Relaxed crystal structures

CaMg5MnO8 (Immm), relaxed in HSE06:
{"group": "Immm", "cell": {"a": 6.139, "b": 5.951, "c": 8.567}, "sites": [["Mn", "2a", 0, 0, 0], ["Ca", "2b", 0, 0.5, 0.5], ["Mg", "2d", 0.5, 0, 0.5], ["Mg", "8k", 0.25, 0.25, 0.25], ["O", "4j", 0.5, 0, 0.2594], ["O", "4i", 0, 0, 0.2253], ["O", "8n", 0.2138, 0.2322, 0]]}

Ca3Mg21Mn4O32 (Cmmm), relaxed in HSE06:
{"group": "Cmmm", "cell": {"a": 12.163, "b": 11.886, "c": 8.52}, "sites": [["Ca", "2b", 0.5, 0, 0], ["Ca", "4f", 0.25, 0.25, 0.5], ["Mn", "4g", 0.246, 0, 0], ["Mn", "4j", 0, 0.2499, 0.5], ["Mg", "2a", 0, 0, 0], ["Mg", "4e", 0.25, 0.25, 0], ["Mg", "2d", 0, 0, 0.5], ["Mg", "2c", 0.5, 0, 0.5], ["Mg", "16r", 0.1225, 0.1244, 0.2457], ["Mg", "16r", 0.3741, 0.1248, 0.2502], ["O", "4k", 0, 0, 0.2458], ["O", "4l", 0, 0.5, 0.2592], ["O", "8m", 0.25, 0.25, 0.2387], ["O", "8o", 0.2484, 0, 0.2255], ["O", "8n", 0, 0.2505, 0.2741], ["O", "8p", 0.1342, 0.1123, 0], ["O", "8p", 0.3545, 0.1158, 0], ["O", "8q", 0.1065, 0.1327, 0.5], ["O", "8q", 0.1075, 0.3665, 0.5]]}

Ca3Mg21Mn4O32 (Cmmm), relaxed in r2SCAN+U:
{"group": "Cmmm", "cell": {"a": 12.174, "b": 11.903, "c": 8.528}, "sites": [["Ca", "2b", 0.5, 0, 0], ["Ca", "4f", 0.25, 0.25, 0.5], ["Mn", "4g", 0.246, 0, 0], ["Mn", "4j", 0, 0.2499, 0.5], ["Mg", "2a", 0, 0, 0], ["Mg", "4e", 0.25, 0.25, 0], ["Mg", "2d", 0, 0, 0.5], ["Mg", "2c", 0.5, 0, 0.5], ["Mg", "16r", 0.1226, 0.1244, 0.2459], ["Mg", "16r", 0.3741, 0.1247, 0.2501], ["O", "4k", 0, 0, 0.2459], ["O", "4l", 0, 0.5, 0.2594], ["O", "8m", 0.25, 0.25, 0.2387], ["O", "8o", 0.2485, 0, 0.2268], ["O", "8n", 0, 0.2506, 0.2729], ["O", "8p", 0.1337, 0.1129, 0], ["O", "8p", 0.3551, 0.1166, 0], ["O", "8q", 0.1071, 0.132, 0.5], ["O", "8q", 0.108, 0.3673, 0.5]]}

Ca6MnO8 (Fm-3m), relaxed in HSE06:
{"group": "Fm-3m", "cell": {"a": 9.374}, "sites": [["Mn", "4a", 0, 0, 0], ["Ca", "24d", 0, 0.25, 0.25], ["O", "8c", 0.25, 0.25, 0.25], ["O", "24e", 0.2093, 0, 0]]}

Ca5MgHfO8 (Immm), relaxed in HSE06:
{"group": "Immm", "cell": {"a": 6.552, "b": 6.75, "c": 9.378}, "sites": [["Hf", "2a", 0, 0, 0], ["Mg", "2b", 0, 0.5, 0.5], ["Ca", "2d", 0.5, 0, 0.5], ["Ca", "8k", 0.25, 0.25, 0.25], ["O", "4j", 0.5, 0, 0.2416], ["O", "4i", 0, 0, 0.2215], ["O", "8n", 0.2297, 0.2165, 0]]}

Ca3Mg21Ti4O32 (Cmmm), relaxed in HSE06:
{"group": "Cmmm", "cell": {"a": 12.27, "b": 11.958, "c": 8.583}, "sites": [["Ca", "2b", 0.5, 0, 0], ["Ca", "4f", 0.25, 0.25, 0.5], ["Ti", "4g", 0.2459, 0, 0], ["Ti", "4j", 0, 0.2498, 0.5], ["Mg", "2a", 0, 0, 0], ["Mg", "4e", 0.25, 0.25, 0], ["Mg", "2d", 0, 0, 0.5], ["Mg", "2c", 0.5, 0, 0.5], ["Mg", "16r", 0.1222, 0.1246, 0.2453], ["Mg", "16r", 0.374, 0.1247, 0.2501], ["O", "4k", 0, 0, 0.246], ["O", "4l", 0, 0.5, 0.2594], ["O", "8m", 0.25, 0.25, 0.2386], ["O", "8o", 0.2487, 0, 0.2291], ["O", "8n", 0, 0.2508, 0.2701], ["O", "8p", 0.1322, 0.1138, 0], ["O", "8p", 0.3561, 0.1173, 0], ["O", "8q", 0.1083, 0.1314, 0.5], ["O", "8q", 0.1094, 0.3677, 0.5]]}

Ca6HfO8 (Fmmm), relaxed in HSE06:
{"group": "Fmmm", "cell": {"a": 6.734, "b": 9.66, "c": 13.019}, "sites": [["Hf", "4a", 0, 0, 0], ["Ca", "16j", 0.25, 0.25, 0.1224], ["Ca", "8i", 0, 0, 0.2623], ["O", "8h", 0, 0.2143, 0], ["O", "16n", 0.2157, 0, 0.122], ["O", "8c", 0, 0.25, 0.25]]}

Ca6HfO8 (Cmmm), relaxed in HSE06:
{"group": "Cmmm", "cell": {"a": 6.907, "b": 18.712, "c": 3.325}, "sites": [["Hf", "2a", 0, 0, 0], ["Ca", "8q", 0.2712, 0.1203, 0.5], ["Ca", "4i", 0, 0.2463, 0], ["O", "4h", 0.1903, 0, 0.5], ["O", "4i", 0, 0.1124, 0], ["O", "4i", 0, 0.3678, 0], ["O", "4f", 0.25, 0.25, 0.5]]}
